Relaxed structures from a DFT study of ZnEt2 adsorbed on amorphous Al2O3 with 7.2 F per nm²

They can include metastable forms and reference structures, such as a clean host or a free molecule. Learned potentials proposed many of the starting structures, and made any amorphous part.

A slab (Al72C4F16H22O106Zn), relaxed in r2SCAN+rVV10 with the first 104 atoms held:
221
Lattice="14.9465 0 0 -0.4733 14.8365 0 0 0 35" pbc="T T F"
H 10.179 3.767 5
H 2.469 11.185 5
H 1.038 0.044 5.199
H 8.275 7.462 5.199
H 3.041 3.541 5.731
H 10.277 10.959 5.731
O 0.355 0.411 5.761
O 10.582 3.503 5.829
O 7.592 7.829 5.761
O 2.872 10.921 5.829
H 12.92 3.476 6.071
H 5.21 10.895 6.071
O 3.419 3.941 6.52
O 10.655 11.36 6.52
H 5.532 0.909 6.611
H 12.769 8.327 6.611
O 12.959 4.206 6.703
H 6.51 6.627 6.696
O 5.249 11.624 6.703
H 13.746 14.045 6.696
O 0.907 3.279 6.923
O 9.609 5.759 6.856
O 8.144 10.697 6.923
O 1.899 13.177 6.856
O 2.869 1.349 7.008
O 5.553 1.782 7.013
O 10.105 8.767 7.008
O 12.79 9.2 7.013
O 9.796 0.95 7.106
Al 0.861 1.464 7.097
Al 9.611 2.621 7.104
O 7.967 3.343 7.13
Al 11.228 4.802 7.081
O 2.086 8.368 7.106
Al 8.097 8.883 7.097
Al 1.901 10.039 7.104
O 0.257 10.761 7.13
Al 3.518 12.22 7.081
O 6.423 5.827 7.281
O 13.659 13.245 7.281
Al 8.091 5.105 7.485
Al 0.382 12.523 7.485
Al 4.02 2.601 7.626
O 11.853 6.381 7.639
Al 11.257 10.019 7.626
O 4.143 13.8 7.639
O 14.057 1.818 7.656
O 6.348 9.236 7.656
Al 2.06 4.405 7.78
Al 10.14 7.227 7.85
Al 9.296 11.824 7.78
Al 2.43 14.646 7.85
Al 14.329 3.701 7.858
Al 6.62 11.12 7.858
O 3.364 5.818 8.201
O 10.601 13.236 8.201
Al 6.812 2.434 8.336
O 10.482 3.667 8.326
Al 14.049 9.853 8.336
O 2.772 11.086 8.326
Al 10.332 0.011 8.432
O 1.192 0.202 8.424
Al 2.622 7.429 8.432
O 8.428 7.62 8.424
O 5.396 3.583 8.509
O 0.506 5.039 8.528
Al 5.085 5.312 8.5
O 12.633 11.001 8.509
O 7.743 12.458 8.528
Al 12.322 12.73 8.5
O 2.82 3.28 8.972
O 10.057 10.698 8.972
Al 12.64 7.015 9.114
Al 4.93 14.433 9.114
O 6.635 0.832 9.174
Al 13.199 1.683 9.16
O 8.344 5.219 9.245
O 13.872 8.251 9.174
Al 5.489 9.102 9.16
O 0.634 12.637 9.245
O 11.574 0.961 9.329
O 3.864 8.38 9.329
O 13.266 3.426 9.36
O 5.556 10.844 9.36
O 3.74 0.205 9.503
O 10.977 7.623 9.503
O 8.234 2.634 9.619
O 0.524 10.053 9.619
Al 7.493 6.851 9.739
O 1.411 7.275 9.674
Al -0.216 14.27 9.739
O 8.648 14.694 9.674
Al 9.451 3.925 9.782
Al 1.741 11.344 9.782
O 5.783 6.028 9.955
O 13.02 13.446 9.955
O 13.334 5.786 10.122
O 5.624 13.205 10.122
Al 0.323 5.853 10.183
Al 7.559 13.271 10.183
O 14.385 0.993 10.252
O 6.675 8.411 10.252
Al 7.978 1.094 10.604
Al 0.268 8.512 10.604
Al 2.638 3.568 10.684
Al 12.522 4.329 10.691
Al 9.879 10.991 10.681
Al 4.82 11.75 10.707
O 10.737 4.415 10.887
O 3.033 11.831 10.887
Al 2.88 0.309 11.047
Al 11.033 0.944 11.044
Al 10.111 7.735 11.043
Al 3.321 8.358 11.041
O 1.095 4.446 11.211
O 8.529 6.928 11.228
O 8.336 11.865 11.199
O 0.822 14.345 11.225
O 9.535 1.717 11.531
O 2.738 2.003 11.472
O 1.824 9.129 11.527
O 9.973 9.427 11.472
O 4.635 9.43 11.647
O 7.209 14.538 11.644
O 12.344 2.017 11.661
O 3.965 4.273 11.66
Al 5.17 5.69 11.687
O -0.032 7.121 11.65
O 11.203 11.696 11.662
Al 12.413 13.113 11.69
Al 13.982 1.25 11.906
Al 6.269 8.661 11.901
O 3.695 6.9 11.979
O 10.938 14.324 11.985
O 11.172 6.813 12.107
O 3.467 14.226 12.113
O 5.377 1.933 12.309
O 6.647 4.775 12.331
O 12.599 9.352 12.315
O 13.886 12.19 12.335
O 12.675 4.555 12.511
O 4.975 11.969 12.533
O 6.179 7.084 12.586
O 13.427 14.505 12.585
Al 10.836 5.012 12.698
Al 3.155 12.431 12.711
Al 0.075 13.671 12.749
Al 7.772 6.261 12.752
Al 3.719 2.815 12.944
F 9.076 5.012 12.924
O 6.686 9.985 12.935
Al 10.95 10.242 12.946
Al 7.916 11.277 12.939
F 1.378 12.42 12.912
O 14.382 2.581 12.951
Al 0.687 3.862 12.965
Al 6.375 3.201 13.055
Al 13.609 10.614 13.054
Al 4.87 0.451 13.211
Al 12.085 7.876 13.219
Al 9.398 2.154 13.272
Al 1.69 9.571 13.266
Al 4.783 10.259 13.338
Al 12.497 2.837 13.374
Al 0.205 7.04 13.389
Al 7.436 14.434 13.379
O 10.744 3.239 13.477
O 3.03 10.65 13.473
O 7.764 2.403 13.582
O 0.044 9.785 13.563
O 2.078 3.133 13.688
Al 3.435 7.178 13.725
O 9.306 10.557 13.684
Al 10.664 14.599 13.728
O 0.042 5.287 13.782
O 7.291 12.69 13.771
O 9.485 0.386 13.858
O 1.784 7.806 13.862
O 8.654 7.214 14.039
O 13.481 7.169 14.027
O 0.961 14.607 14.035
O 5.782 14.59 14.027
O 3.672 1.356 14.08
F 4.992 3.634 14.062
Al 13.145 5.399 14.122
F 4.431 8.585 14.139
O 10.896 8.784 14.091
F 12.229 11.055 14.065
F 12.138 1.171 14.167
Al 5.457 12.824 14.314
O 11.315 5.764 14.372
O 3.603 13.156 14.398
F 3.825 5.885 14.642
Al 1.988 1.461 14.673
Al 9.209 8.903 14.675
F 11.045 13.306 14.651
F 13.016 3.781 14.864
F 5.297 11.089 14.85
Al 9.782 6.281 15.137
Al 2.068 13.677 15.144
F 0.787 1.997 15.692
F 8.044 9.491 15.729
F 9.011 4.99 15.818
F 1.301 12.387 15.835
H 6.806 12.704 15.931
F 2.711 0.234 16.132
F 9.92 7.677 16.132
H 5.961 8.226 16.422
H 5.033 12.901 16.4
C 6.082 12.856 16.746
H 6.813 0.195 16.876
H 4.37 8.577 17.1
C 5.397 8.298 17.354
C 6.426 14.138 17.502
Zn 6.141 11.072 17.569
H 5.357 7.295 17.789
H 7.447 14.099 17.884
C 6.043 9.305 18.314
H 5.765 14.279 18.357
H 7.064 8.99 18.55
H 5.499 9.334 19.263

A slab (Al72C4F16H22O106Zn), relaxed in r2SCAN+rVV10 with the first 104 atoms held:
221
Lattice="14.9465 0 0 -0.4733 14.8365 0 0 0 35" pbc="T T F"
H 10.179 3.767 5
H 2.469 11.185 5
H 1.038 0.044 5.199
H 8.275 7.462 5.199
H 3.041 3.541 5.731
H 10.277 10.959 5.731
O 0.355 0.411 5.761
O 10.582 3.503 5.829
O 7.592 7.829 5.761
O 2.872 10.921 5.829
H 12.92 3.476 6.071
H 5.21 10.895 6.071
O 3.419 3.941 6.52
O 10.655 11.36 6.52
H 5.532 0.909 6.611
H 12.769 8.327 6.611
O 12.959 4.206 6.703
H 6.51 6.627 6.696
O 5.249 11.624 6.703
H 13.746 14.045 6.696
O 0.907 3.279 6.923
O 9.609 5.759 6.856
O 8.144 10.697 6.923
O 1.899 13.177 6.856
O 2.869 1.349 7.008
O 5.553 1.782 7.013
O 10.105 8.767 7.008
O 12.79 9.2 7.013
O 9.796 0.95 7.106
Al 0.861 1.464 7.097
Al 9.611 2.621 7.104
O 7.967 3.343 7.13
Al 11.228 4.802 7.081
O 2.086 8.368 7.106
Al 8.097 8.883 7.097
Al 1.901 10.039 7.104
O 0.257 10.761 7.13
Al 3.518 12.22 7.081
O 6.423 5.827 7.281
O 13.659 13.245 7.281
Al 8.091 5.105 7.485
Al 0.382 12.523 7.485
Al 4.02 2.601 7.626
O 11.853 6.381 7.639
Al 11.257 10.019 7.626
O 4.143 13.8 7.639
O 14.057 1.818 7.656
O 6.348 9.236 7.656
Al 2.06 4.405 7.78
Al 10.14 7.227 7.85
Al 9.296 11.824 7.78
Al 2.43 14.646 7.85
Al 14.329 3.701 7.858
Al 6.62 11.12 7.858
O 3.364 5.818 8.201
O 10.601 13.236 8.201
Al 6.812 2.434 8.336
O 10.482 3.667 8.326
Al 14.049 9.853 8.336
O 2.772 11.086 8.326
Al 10.332 0.011 8.432
O 1.192 0.202 8.424
Al 2.622 7.429 8.432
O 8.428 7.62 8.424
O 5.396 3.583 8.509
O 0.506 5.039 8.528
Al 5.085 5.312 8.5
O 12.633 11.001 8.509
O 7.743 12.458 8.528
Al 12.322 12.73 8.5
O 2.82 3.28 8.972
O 10.057 10.698 8.972
Al 12.64 7.015 9.114
Al 4.93 14.433 9.114
O 6.635 0.832 9.174
Al 13.199 1.683 9.16
O 8.344 5.219 9.245
O 13.872 8.251 9.174
Al 5.489 9.102 9.16
O 0.634 12.637 9.245
O 11.574 0.961 9.329
O 3.864 8.38 9.329
O 13.266 3.426 9.36
O 5.556 10.844 9.36
O 3.74 0.205 9.503
O 10.977 7.623 9.503
O 8.234 2.634 9.619
O 0.524 10.053 9.619
Al 7.493 6.851 9.739
O 1.411 7.275 9.674
Al -0.216 14.27 9.739
O 8.648 14.694 9.674
Al 9.451 3.925 9.782
Al 1.741 11.344 9.782
O 5.783 6.028 9.955
O 13.02 13.446 9.955
O 13.334 5.786 10.122
O 5.624 13.205 10.122
Al 0.323 5.853 10.183
Al 7.559 13.271 10.183
O 14.385 0.993 10.252
O 6.675 8.411 10.252
Al 7.978 1.094 10.604
Al 0.268 8.512 10.604
Al 2.66 3.57 10.672
Al 12.5 4.337 10.682
Al 9.89 10.979 10.686
Al 4.818 11.745 10.689
O 10.714 4.436 10.879
O 3.034 11.835 10.884
Al 2.879 0.319 11.047
Al 3.309 8.376 11.042
Al 11.048 0.945 11.051
Al 10.135 7.711 11.059
O 1.111 4.425 11.158
O 8.536 6.934 11.219
O 8.341 11.857 11.207
O 0.829 14.347 11.231
O 9.546 1.716 11.528
O 2.725 2.018 11.509
O 1.811 9.151 11.541
O 10.014 9.411 11.469
O 12.353 1.999 11.67
O 3.975 4.272 11.666
Al 5.177 5.701 11.683
O -0.021 7.112 11.673
O 4.634 9.432 11.662
O 11.226 11.676 11.653
Al 12.408 13.11 11.69
O 7.209 14.541 11.656
Al 13.968 1.252 11.909
Al 6.272 8.664 11.904
O 3.681 6.907 11.966
O 10.949 14.319 11.992
O 11.194 6.806 12.139
O 3.475 14.236 12.107
O 5.382 1.939 12.316
O 6.656 4.769 12.325
O 13.89 12.197 12.331
O 12.695 4.522 12.432
O 12.672 9.32 12.352
O 4.981 11.97 12.504
O 6.174 7.076 12.568
O 13.434 14.509 12.596
Al 10.921 5.026 12.736
Al 7.783 6.255 12.727
Al 3.145 12.42 12.691
Al 0.065 13.668 12.748
O 14.443 2.571 12.949
Al 3.753 2.82 12.937
Al 0.704 3.863 12.862
F 9.107 5.035 12.931
O 6.679 9.995 12.946
Al 10.981 10.205 12.939
F 1.385 12.434 12.926
Al 7.94 11.274 12.958
Al 6.408 3.199 13.056
Al 13.624 10.635 13.086
Al 4.883 0.45 13.21
Al 12.149 7.829 13.238
Al 9.439 2.174 13.266
Al 1.674 9.589 13.294
Al 12.559 2.962 13.352
Al 0.201 6.925 13.42
Al 4.794 10.245 13.374
Al 7.482 14.463 13.393
O 10.772 3.26 13.503
O 3.047 10.655 13.475
O 7.784 2.366 13.562
O 2.115 3.19 13.746
Al 3.377 7.193 13.697
O 0.076 9.92 13.676
O 9.339 10.546 13.667
Al 10.736 14.652 13.742
O 7.305 12.703 13.777
O 9.535 0.403 13.864
O 0.564 5.277 13.864
O 1.753 7.843 13.87
O 8.597 7.246 14.011
O 5.798 14.582 14.027
O 3.686 1.363 14.08
F 5.017 3.633 14.072
O 13.486 7.019 14.09
O 10.928 8.753 14.089
F 12.217 11.061 14.058
Al 5.467 12.808 14.113
O 0.959 14.585 14.069
F 12.197 1.228 14.165
F 4.422 8.558 14.162
O 3.629 13.164 14.366
O 11.142 5.765 14.488
F 3.692 5.816 14.554
Al 2.036 1.37 14.716
Al 9.227 8.903 14.665
F 11.138 13.365 14.667
F 13.059 3.879 14.855
F 5.325 11.191 14.858
Al 12.809 5.658 15.135
Al 2.093 13.61 15.141
Al 9.584 6.273 15.16
Zn 1.779 4.49 15.354
F 8.023 9.488 15.662
F 0.972 2.129 15.768
F 8.727 5.019 15.809
F 1.335 12.338 15.856
F 2.727 0.195 16.118
F 9.832 7.669 16.134
C 13.184 5.931 17.012
H 3.249 6.777 16.976
H 1.521 7.123 16.978
H 14.235 6.217 17.136
C 2.01 4.996 17.203
H 12.621 6.813 17.343
C 2.293 6.484 17.416
H 13.455 3.853 17.635
H 2.817 4.389 17.622
H 1.099 4.692 17.725
H 11.813 4.438 17.844
C 12.865 4.729 17.913
H 2.344 6.734 18.48
H 13.07 4.941 18.965

A slab (Al72C4F16H22O106Zn), relaxed in r2SCAN+rVV10 with the first 104 atoms held:
221
Lattice="14.9465 0 0 -0.4733 14.8365 0 0 0 35" pbc="T T F"
H 10.179 3.767 5
H 2.469 11.185 5
H 1.038 0.044 5.199
H 8.275 7.462 5.199
H 3.041 3.541 5.731
H 10.277 10.959 5.731
O 0.355 0.411 5.761
O 10.582 3.503 5.829
O 7.592 7.829 5.761
O 2.872 10.921 5.829
H 12.92 3.476 6.071
H 5.21 10.895 6.071
O 3.419 3.941 6.52
O 10.655 11.36 6.52
H 5.532 0.909 6.611
H 12.769 8.327 6.611
O 12.959 4.206 6.703
H 6.51 6.627 6.696
O 5.249 11.624 6.703
H 13.746 14.045 6.696
O 0.907 3.279 6.923
O 9.609 5.759 6.856
O 8.144 10.697 6.923
O 1.899 13.177 6.856
O 2.869 1.349 7.008
O 5.553 1.782 7.013
O 10.105 8.767 7.008
O 12.79 9.2 7.013
O 9.796 0.95 7.106
Al 0.861 1.464 7.097
Al 9.611 2.621 7.104
O 7.967 3.343 7.13
Al 11.228 4.802 7.081
O 2.086 8.368 7.106
Al 8.097 8.883 7.097
Al 1.901 10.039 7.104
O 0.257 10.761 7.13
Al 3.518 12.22 7.081
O 6.423 5.827 7.281
O 13.659 13.245 7.281
Al 8.091 5.105 7.485
Al 0.382 12.523 7.485
Al 4.02 2.601 7.626
O 11.853 6.381 7.639
Al 11.257 10.019 7.626
O 4.143 13.8 7.639
O 14.057 1.818 7.656
O 6.348 9.236 7.656
Al 2.06 4.405 7.78
Al 10.14 7.227 7.85
Al 9.296 11.824 7.78
Al 2.43 14.646 7.85
Al 14.329 3.701 7.858
Al 6.62 11.12 7.858
O 3.364 5.818 8.201
O 10.601 13.236 8.201
Al 6.812 2.434 8.336
O 10.482 3.667 8.326
Al 14.049 9.853 8.336
O 2.772 11.086 8.326
Al 10.332 0.011 8.432
O 1.192 0.202 8.424
Al 2.622 7.429 8.432
O 8.428 7.62 8.424
O 5.396 3.583 8.509
O 0.506 5.039 8.528
Al 5.085 5.312 8.5
O 12.633 11.001 8.509
O 7.743 12.458 8.528
Al 12.322 12.73 8.5
O 2.82 3.28 8.972
O 10.057 10.698 8.972
Al 12.64 7.015 9.114
Al 4.93 14.433 9.114
O 6.635 0.832 9.174
Al 13.199 1.683 9.16
O 8.344 5.219 9.245
O 13.872 8.251 9.174
Al 5.489 9.102 9.16
O 0.634 12.637 9.245
O 11.574 0.961 9.329
O 3.864 8.38 9.329
O 13.266 3.426 9.36
O 5.556 10.844 9.36
O 3.74 0.205 9.503
O 10.977 7.623 9.503
O 8.234 2.634 9.619
O 0.524 10.053 9.619
Al 7.493 6.851 9.739
O 1.411 7.275 9.674
Al -0.216 14.27 9.739
O 8.648 14.694 9.674
Al 9.451 3.925 9.782
Al 1.741 11.344 9.782
O 5.783 6.028 9.955
O 13.02 13.446 9.955
O 13.334 5.786 10.122
O 5.624 13.205 10.122
Al 0.323 5.853 10.183
Al 7.559 13.271 10.183
O 14.385 0.993 10.252
O 6.675 8.411 10.252
Al 7.978 1.094 10.604
Al 0.268 8.512 10.604
Al 2.654 3.561 10.686
Al 12.528 4.327 10.689
Al 9.896 10.988 10.672
Al 4.791 11.755 10.682
O 10.744 4.416 10.884
O 3.004 11.855 10.879
Al 11.018 0.958 11.041
Al 10.115 7.735 11.047
Al 2.899 0.293 11.059
Al 3.339 8.364 11.051
O 1.105 4.439 11.207
O 8.539 6.928 11.231
O 8.347 11.843 11.159
O 0.826 14.353 11.219
O 9.52 1.733 11.542
O 2.779 1.992 11.47
O 1.836 9.134 11.528
O 9.963 9.435 11.506
O 12.343 2.015 11.662
O 3.99 4.258 11.654
Al 5.172 5.691 11.691
O -0.027 7.123 11.656
O 4.643 9.418 11.67
O 11.211 11.69 11.665
Al 12.413 13.119 11.683
O 7.219 14.528 11.673
Al 13.981 1.246 11.903
Al 6.258 8.671 11.909
O 3.713 6.901 11.992
O 10.918 14.326 11.965
O 11.185 6.817 12.107
O 3.484 14.225 12.139
O 6.654 4.779 12.332
O 12.621 9.357 12.314
O 13.893 12.188 12.325
O 5.436 1.902 12.354
O 4.986 11.941 12.434
O 12.691 4.551 12.505
O 6.197 7.091 12.596
O 13.41 14.495 12.568
Al 10.855 5.002 12.691
Al 7.775 6.25 12.748
Al 3.212 12.446 12.736
Al 0.072 13.674 12.726
O 14.39 2.577 12.945
Al 3.746 2.787 12.94
F 9.095 5.015 12.925
Al 10.991 10.236 12.934
Al 7.94 11.28 12.864
F 1.397 12.456 12.931
Al 0.703 3.856 12.958
O 6.731 9.99 12.951
Al 6.389 3.216 13.089
Al 13.645 10.617 13.055
Al 4.913 0.411 13.238
Al 12.121 7.868 13.208
Al 9.384 2.17 13.295
Al 1.729 9.593 13.266
Al 12.505 2.828 13.374
Al 0.246 7.045 13.393
Al 4.849 10.381 13.354
Al 7.441 14.34 13.419
O 10.757 3.237 13.475
O 3.062 10.68 13.504
O 0.075 9.785 13.563
O 7.786 2.501 13.681
O 2.103 3.128 13.666
Al 3.5 7.234 13.742
O 9.352 10.603 13.74
Al 10.617 14.613 13.695
O 0.069 5.285 13.777
O 9.465 0.424 13.869
O 1.826 7.822 13.864
O 7.807 12.693 13.871
O 13.509 7.164 14.027
O 0.886 14.668 14.009
O 3.692 1.335 14.091
F 4.98 3.643 14.06
Al 13.177 5.391 14.113
O 8.671 7.168 14.067
O 10.925 8.781 14.079
F 12.253 11.051 14.069
O 5.777 14.43 14.08
F 12.134 1.143 14.162
F 4.487 8.647 14.165
O 11.34 5.746 14.366
O 3.432 13.188 14.489
F 10.941 13.244 14.559
Al 1.99 1.486 14.663
F 3.902 5.947 14.666
Al 9.274 8.79 14.712
F 13.036 3.774 14.858
F 5.345 11.299 14.862
Al 9.804 6.194 15.141
Al 5.099 13.076 15.135
Al 1.87 13.691 15.157
Zn 9.025 11.91 15.353
F 0.789 2.072 15.663
F 8.207 9.547 15.763
F 1.01 12.436 15.799
F 9.045 4.922 15.855
F 2.59 0.248 16.135
F 9.964 7.616 16.117
H 6.722 0.631 16.774
H 10.255 14.345 16.903
C 5.52 13.412 16.992
H 5.028 0.53 17.219
C 9.377 12.368 17.194
H 6.496 12.964 17.216
H 8.515 14.384 17.191
C 6.004 0.065 17.374
H 10.32 11.89 17.474
C 9.443 13.873 17.461
H 4.817 12.863 17.631
H 8.601 11.895 17.801
H 6.272 0.216 18.422
H 9.626 14.086 18.519

A slab (Al72C4F16H22O106Zn), relaxed in r2SCAN+rVV10 with the first 104 atoms held:
221
Lattice="14.9465 0 0 -0.4733 14.8365 0 0 0 35" pbc="T T F"
H 10.179 3.767 5
H 2.469 11.185 5
H 1.038 0.044 5.199
H 8.275 7.462 5.199
H 3.041 3.541 5.731
H 10.277 10.959 5.731
O 0.355 0.411 5.761
O 10.582 3.503 5.829
O 7.592 7.829 5.761
O 2.872 10.921 5.829
H 12.92 3.476 6.071
H 5.21 10.895 6.071
O 3.419 3.941 6.52
O 10.655 11.36 6.52
H 5.532 0.909 6.611
H 12.769 8.327 6.611
O 12.959 4.206 6.703
H 6.51 6.627 6.696
O 5.249 11.624 6.703
H 13.746 14.045 6.696
O 0.907 3.279 6.923
O 9.609 5.759 6.856
O 8.144 10.697 6.923
O 1.899 13.177 6.856
O 2.869 1.349 7.008
O 5.553 1.782 7.013
O 10.105 8.767 7.008
O 12.79 9.2 7.013
O 9.796 0.95 7.106
Al 0.861 1.464 7.097
Al 9.611 2.621 7.104
O 7.967 3.343 7.13
Al 11.228 4.802 7.081
O 2.086 8.368 7.106
Al 8.097 8.883 7.097
Al 1.901 10.039 7.104
O 0.257 10.761 7.13
Al 3.518 12.22 7.081
O 6.423 5.827 7.281
O 13.659 13.245 7.281
Al 8.091 5.105 7.485
Al 0.382 12.523 7.485
Al 4.02 2.601 7.626
O 11.853 6.381 7.639
Al 11.257 10.019 7.626
O 4.143 13.8 7.639
O 14.057 1.818 7.656
O 6.348 9.236 7.656
Al 2.06 4.405 7.78
Al 10.14 7.227 7.85
Al 9.296 11.824 7.78
Al 2.43 14.646 7.85
Al 14.329 3.701 7.858
Al 6.62 11.12 7.858
O 3.364 5.818 8.201
O 10.601 13.236 8.201
Al 6.812 2.434 8.336
O 10.482 3.667 8.326
Al 14.049 9.853 8.336
O 2.772 11.086 8.326
Al 10.332 0.011 8.432
O 1.192 0.202 8.424
Al 2.622 7.429 8.432
O 8.428 7.62 8.424
O 5.396 3.583 8.509
O 0.506 5.039 8.528
Al 5.085 5.312 8.5
O 12.633 11.001 8.509
O 7.743 12.458 8.528
Al 12.322 12.73 8.5
O 2.82 3.28 8.972
O 10.057 10.698 8.972
Al 12.64 7.015 9.114
Al 4.93 14.433 9.114
O 6.635 0.832 9.174
Al 13.199 1.683 9.16
O 8.344 5.219 9.245
O 13.872 8.251 9.174
Al 5.489 9.102 9.16
O 0.634 12.637 9.245
O 11.574 0.961 9.329
O 3.864 8.38 9.329
O 13.266 3.426 9.36
O 5.556 10.844 9.36
O 3.74 0.205 9.503
O 10.977 7.623 9.503
O 8.234 2.634 9.619
O 0.524 10.053 9.619
Al 7.493 6.851 9.739
O 1.411 7.275 9.674
Al -0.216 14.27 9.739
O 8.648 14.694 9.674
Al 9.451 3.925 9.782
Al 1.741 11.344 9.782
O 5.783 6.028 9.955
O 13.02 13.446 9.955
O 13.334 5.786 10.122
O 5.624 13.205 10.122
Al 0.323 5.853 10.183
Al 7.559 13.271 10.183
O 14.385 0.993 10.252
O 6.675 8.411 10.252
Al 7.978 1.094 10.604
Al 0.268 8.512 10.604
Al 2.654 3.561 10.686
Al 12.528 4.327 10.689
Al 9.897 10.988 10.672
Al 4.79 11.756 10.681
O 10.744 4.416 10.884
O 3.004 11.855 10.879
Al 11.019 0.958 11.041
Al 10.115 7.736 11.047
Al 2.899 0.293 11.059
Al 3.338 8.363 11.051
O 1.105 4.439 11.207
O 8.539 6.928 11.231
O 8.348 11.843 11.158
O 0.826 14.353 11.219
O 9.521 1.732 11.541
O 2.778 1.992 11.469
O 1.836 9.134 11.528
O 9.962 9.436 11.508
O 12.343 2.014 11.662
O 3.99 4.258 11.653
Al 5.172 5.691 11.69
O -0.028 7.123 11.656
O 4.643 9.416 11.67
O 11.212 11.69 11.666
Al 12.414 13.119 11.683
O 7.217 14.53 11.673
Al 13.982 1.246 11.904
Al 6.258 8.67 11.909
O 3.712 6.9 11.992
O 10.919 14.325 11.966
O 11.184 6.818 12.107
O 3.484 14.224 12.139
O 6.654 4.779 12.33
O 12.619 9.357 12.315
O 13.894 12.188 12.325
O 5.436 1.902 12.351
O 4.986 11.94 12.432
O 12.69 4.551 12.505
O 6.197 7.09 12.596
O 13.411 14.494 12.568
Al 10.855 5.002 12.691
Al 7.775 6.25 12.748
Al 3.212 12.445 12.737
Al 0.073 13.674 12.727
O 14.389 2.577 12.946
Al 3.745 2.787 12.939
F 9.095 5.016 12.927
O 6.733 9.989 12.948
Al 10.99 10.238 12.936
Al 7.941 11.28 12.862
F 1.398 12.454 12.932
Al 0.703 3.856 12.959
Al 6.388 3.216 13.085
Al 13.644 10.617 13.055
Al 4.913 0.411 13.238
Al 12.12 7.868 13.209
Al 9.384 2.17 13.294
Al 1.729 9.592 13.266
Al 12.505 2.828 13.374
Al 0.245 7.045 13.393
Al 4.849 10.379 13.351
Al 7.439 14.343 13.42
O 10.757 3.237 13.475
O 3.062 10.678 13.502
O 0.075 9.785 13.562
O 7.786 2.5 13.676
O 2.102 3.128 13.667
Al 3.499 7.233 13.742
O 9.352 10.607 13.744
Al 10.616 14.612 13.696
O 0.068 5.285 13.777
O 9.464 0.425 13.87
O 1.825 7.821 13.864
O 7.801 12.695 13.865
O 13.508 7.164 14.027
O 0.888 14.665 14.011
O 3.692 1.335 14.089
F 4.981 3.643 14.057
Al 13.177 5.39 14.113
O 8.669 7.168 14.068
O 10.923 8.781 14.08
F 12.254 11.051 14.071
O 5.777 14.437 14.088
F 12.133 1.14 14.163
F 4.487 8.646 14.165
O 11.339 5.746 14.366
O 3.435 13.183 14.49
F 10.931 13.236 14.552
Al 1.991 1.486 14.665
F 3.901 5.946 14.665
Al 9.272 8.791 14.715
F 13.035 3.773 14.858
F 5.348 11.294 14.853
Al 9.803 6.194 15.141
Al 5.105 13.074 15.133
Al 1.876 13.691 15.16
Zn 9.014 11.913 15.356
F 0.788 2.07 15.662
F 8.207 9.549 15.766
F 1.018 12.438 15.808
F 9.045 4.922 15.856
F 2.597 0.251 16.134
F 9.963 7.616 16.117
C 5.517 13.341 17.003
H 10.564 14.146 16.993
H 8.845 14.533 17.023
H 6.565 13.654 17.094
C 9.285 12.392 17.206
C 9.607 13.868 17.44
H 4.943 14.207 17.359
H 5.861 11.266 17.599
H 10.086 11.76 17.601
H 8.377 12.099 17.74
H 4.214 11.809 17.87
C 5.26 12.125 17.905
H 9.676 14.098 18.508
H 5.497 12.334 18.951
